Relaxed structures: Fm-3m CaS(100) on I-42d ZnSnAs2(100)

4 cells of CaS(100) on 1 of ZnSnAs2(100), with [001] along [010]; the film is strained by +3.0% and +2.9% in the plane and −0.9% along its normal. The learned potential PET-MAD placed the film on the substrate, for up to three pairs of terminations. DFT then relaxed up to 6 Å on each side of the interface, with the rest of the substrate held and the rest of the film rigid, and the same atoms of each slab alone.

The interface (32 As, 28 Ca, 28 S, 16 Sn and 16 Zn atoms), relaxed in r2SCAN+rVV10:
120
Lattice="5.8506 0 0 0 11.709 0 0 0 56" pbc="T T F"
Sn 5.369 6.289 6.846
Zn 5.843 0.044 8.504
As 1.626 1.674 8.626
As 4.205 10.082 8.647
As 4.992 4.964 9.043
As 0.973 6.69 9.023
Zn 0.171 2.835 10.225
Sn 2.871 0.051 10.255
Zn 3.015 5.795 10.317
Sn 5.757 8.783 10.337
As 1.502 4.369 11.634
As 4.541 1.495 11.725
As 4.187 7.327 11.824
As 1.461 10.225 11.894
Zn 0 0 13.226
Sn 2.925 2.927 13.226
Sn 0 5.854 13.226
Zn 2.925 8.782 13.226
As 4.388 10.245 14.551
As 1.325 1.464 14.688
As 1.6 7.318 14.688
As 4.388 4.391 14.826
Sn 2.925 0 16.151
Zn 0 2.927 16.151
Zn 2.925 5.854 16.151
Sn 0 8.782 16.151
As 1.463 4.391 17.476
As 4.526 1.464 17.614
As 4.25 7.318 17.614
As 1.463 10.245 17.751
Zn 0 0 19.076
Sn 2.925 2.927 19.076
Sn 0 5.854 19.076
Zn 2.925 8.782 19.076
As 4.388 10.245 20.401
As 1.325 1.464 20.539
As 1.6 7.318 20.539
As 4.388 4.391 20.677
Sn 2.925 0 22.002
Zn 0 2.927 22.002
Zn 2.925 5.854 22.002
Sn 0 8.782 22.002
As 1.463 4.391 23.327
As 4.526 1.464 23.464
As 4.25 7.318 23.464
As 1.463 10.245 23.602
Zn 0 0 24.927
Sn 2.925 2.927 24.927
Sn 0 5.854 24.927
Zn 2.925 8.782 24.927
As 4.38 10.248 26.205
As 1.332 1.475 26.398
As 1.588 7.328 26.38
As 4.376 4.394 26.533
Sn 5.737 8.721 27.814
Sn 2.936 11.678 27.826
Zn 0.069 2.986 27.871
Zn 2.882 5.855 27.872
As 4.703 1.301 29.326
As 1.224 4.664 29.313
As 4.474 7.058 29.347
As 1.275 10.346 29.365
Zn 2.615 8.422 29.889
Sn 3.016 3.07 30.048
S 1.727 1.704 32.203
S 4.318 4.357 32.155
Ca 4.596 7.546 32.247
S 1.665 7.556 32.227
Ca 4.678 1.411 32.343
Ca 1.389 4.703 32.292
Ca 1.626 10.447 32.303
S 4.536 10.351 32.365
Ca 1.653 1.646 35.069
S 4.573 1.613 35.105
Ca 4.461 4.511 35.053
S 1.543 4.57 35.072
S 4.551 7.415 35.066
Ca 1.629 7.506 35.063
S 1.614 10.43 35.102
Ca 4.542 10.372 35.096
S 1.608 1.617 37.889
Ca 4.533 1.617 37.889
Ca 1.608 4.544 37.889
S 4.533 4.544 37.889
S 1.608 7.471 37.889
Ca 4.533 7.471 37.889
Ca 1.608 10.398 37.889
S 4.533 10.398 37.889
Ca 1.608 1.617 40.705
S 4.533 1.617 40.705
S 1.608 4.544 40.705
Ca 4.533 4.544 40.705
Ca 1.608 7.471 40.705
S 4.533 7.471 40.705
S 1.608 10.398 40.705
Ca 4.533 10.398 40.705
S 1.608 1.617 43.522
Ca 4.533 1.617 43.522
Ca 1.608 4.544 43.522
S 4.533 4.544 43.522
S 1.608 7.471 43.522
Ca 4.533 7.471 43.522
Ca 1.608 10.398 43.522
S 4.533 10.398 43.522
S 4.533 1.617 46.322
S 1.608 4.544 46.322
S 4.533 7.472 46.322
S 1.608 10.399 46.322
Ca 1.61 1.616 46.354
Ca 4.536 4.544 46.354
Ca 1.61 7.471 46.354
Ca 4.536 10.398 46.354
Ca 4.536 1.615 49.078
Ca 1.611 4.542 49.078
Ca 4.536 7.469 49.078
Ca 1.611 10.396 49.078
S 1.61 1.617 49.165
S 4.535 4.544 49.165
S 1.61 7.471 49.165
S 4.535 10.399 49.165

The strained slab of Fm-3m CaS(100) alone (28 Ca and 28 S atoms), relaxed in r2SCAN+rVV10:
56
Lattice="5.8506 0 0 0 11.709 0 0 0 30.24" pbc="T T F"
S 1.612 1.621 6.663
Ca 4.543 1.618 6.746
Ca 1.611 4.546 6.75
S 4.54 4.548 6.661
S 1.613 7.476 6.662
Ca 4.54 7.472 6.748
Ca 1.614 10.4 6.747
S 4.54 10.403 6.661
Ca 1.614 1.618 9.472
S 4.536 1.621 9.502
S 1.612 4.549 9.504
Ca 4.537 4.547 9.471
Ca 1.613 7.474 9.473
S 4.535 7.475 9.503
S 1.611 10.401 9.502
Ca 4.536 10.402 9.471
S 1.611 1.621 12.304
Ca 4.537 1.621 12.304
Ca 1.611 4.548 12.304
S 4.537 4.548 12.304
S 1.611 7.475 12.304
Ca 4.537 7.475 12.304
Ca 1.611 10.402 12.304
S 4.537 10.402 12.304
Ca 1.611 1.621 15.12
S 4.537 1.621 15.12
S 1.611 4.548 15.12
Ca 4.537 4.548 15.12
Ca 1.611 7.475 15.12
S 4.537 7.475 15.12
S 1.611 10.402 15.12
Ca 4.537 10.402 15.12
S 1.611 1.621 17.937
Ca 4.537 1.621 17.937
Ca 1.611 4.548 17.937
S 4.537 4.548 17.937
S 1.611 7.475 17.937
Ca 4.537 7.475 17.937
Ca 1.611 10.402 17.937
S 4.537 10.402 17.937
S 4.536 1.621 20.738
S 1.611 4.548 20.738
S 4.536 7.476 20.738
S 1.611 10.403 20.738
Ca 1.614 1.62 20.769
Ca 4.539 4.548 20.769
Ca 1.614 7.475 20.769
Ca 4.539 10.402 20.769
Ca 4.54 1.619 23.493
Ca 1.614 4.546 23.493
Ca 4.54 7.473 23.493
Ca 1.614 10.4 23.493
S 1.613 1.621 23.58
S 4.539 4.548 23.58
S 1.613 7.475 23.58
S 4.539 10.403 23.58

The interface (32 As, 28 Ca, 28 S, 16 Sn and 16 Zn atoms), relaxed in r2SCAN+rVV10:
120
Lattice="5.8506 0 0 0 11.709 0 0 0 57.6" pbc="T T F"
As 1.032 0.709 7.192
As 5.17 10.6 7.218
Sn 3.039 11.505 8.738
Sn 0.461 8.628 8.754
Zn 0.359 2.326 8.886
Zn 2.297 6.576 9.163
As 1.407 4.38 9.919
As 4.326 7.476 10.145
As 4.421 1.465 10.224
As 1.544 10.243 10.492
Sn 2.889 2.984 11.65
Sn 5.789 5.855 11.608
Zn 5.836 0.019 11.655
Zn 2.964 8.775 11.721
As 4.388 10.245 12.983
As 1.325 1.464 13.12
As 1.6 7.318 13.12
As 4.388 4.391 13.258
Sn 2.925 0 14.583
Zn 0 2.927 14.583
Zn 2.925 5.854 14.583
Sn 0 8.782 14.583
As 1.463 4.391 15.908
As 4.526 1.464 16.046
As 4.25 7.318 16.046
As 1.463 10.245 16.183
Zn 0 0 17.508
Sn 2.925 2.927 17.508
Sn 0 5.854 17.508
Zn 2.925 8.782 17.508
As 4.388 10.245 18.833
As 1.325 1.464 18.971
As 1.6 7.318 18.971
As 4.388 4.391 19.108
Sn 2.925 0 20.433
Zn 0 2.927 20.433
Zn 2.925 5.854 20.433
Sn 0 8.782 20.433
As 1.463 4.391 21.759
As 4.526 1.464 21.896
As 4.25 7.318 21.896
As 1.463 10.245 22.034
Zn 0 0 23.359
Sn 2.925 2.927 23.359
Sn 0 5.854 23.359
Zn 2.925 8.782 23.359
As 4.388 10.245 24.684
As 1.325 1.464 24.822
As 1.6 7.318 24.822
As 4.388 4.391 24.959
Zn 5.782 2.891 26.229
Sn 2.99 0.004 26.326
Zn 2.917 5.849 26.303
Sn 0.046 8.853 26.28
As 1.366 4.343 27.469
As 4.362 7.328 27.682
As 4.427 1.612 27.83
As 1.504 10.269 28.016
Zn 0.573 0.706 28.854
Zn 2.585 8.261 28.972
Sn 2.432 2.737 29.246
Sn 5.709 5.651 29.175
As 1.885 6.635 30.608
As 3.561 4.782 30.664
S 4.299 1.266 33.411
S 1.374 10.082 33.425
Ca 1.374 1.277 33.538
S 1.357 4.162 33.47
Ca 1.368 7.146 33.549
S 4.322 7.166 33.475
Ca 4.3 10.061 33.547
Ca 4.311 4.198 33.56
S 1.371 1.274 36.293
Ca 4.297 1.28 36.266
Ca 1.372 4.205 36.28
S 4.294 4.203 36.311
S 1.377 7.135 36.31
Ca 4.299 7.136 36.279
Ca 1.372 10.062 36.268
S 4.297 10.069 36.295
Ca 1.372 1.28 39.1
S 4.298 1.28 39.1
S 1.372 4.207 39.1
Ca 4.298 4.207 39.1
Ca 1.372 7.134 39.1
S 4.298 7.134 39.1
S 1.372 10.061 39.1
Ca 4.298 10.061 39.1
S 1.372 1.28 41.917
Ca 4.298 1.28 41.917
Ca 1.372 4.207 41.917
S 4.298 4.207 41.917
S 1.372 7.134 41.917
Ca 4.298 7.134 41.917
Ca 1.372 10.061 41.917
S 4.298 10.061 41.917
Ca 1.372 1.28 44.733
S 4.298 1.28 44.733
S 1.372 4.207 44.733
Ca 4.298 4.207 44.733
Ca 1.372 7.134 44.733
S 4.298 7.134 44.733
S 1.372 10.061 44.733
Ca 4.298 10.061 44.733
S 1.372 1.28 47.534
S 4.297 4.207 47.534
S 1.372 7.135 47.534
S 4.297 10.062 47.534
Ca 4.3 1.28 47.565
Ca 1.375 4.207 47.565
Ca 4.3 7.134 47.565
Ca 1.375 10.061 47.565
Ca 1.375 1.278 50.289
Ca 4.301 4.205 50.289
Ca 1.375 7.132 50.289
Ca 4.301 10.06 50.289
S 4.3 1.28 50.376
S 1.374 4.207 50.376
S 4.3 7.135 50.376
S 1.374 10.062 50.376
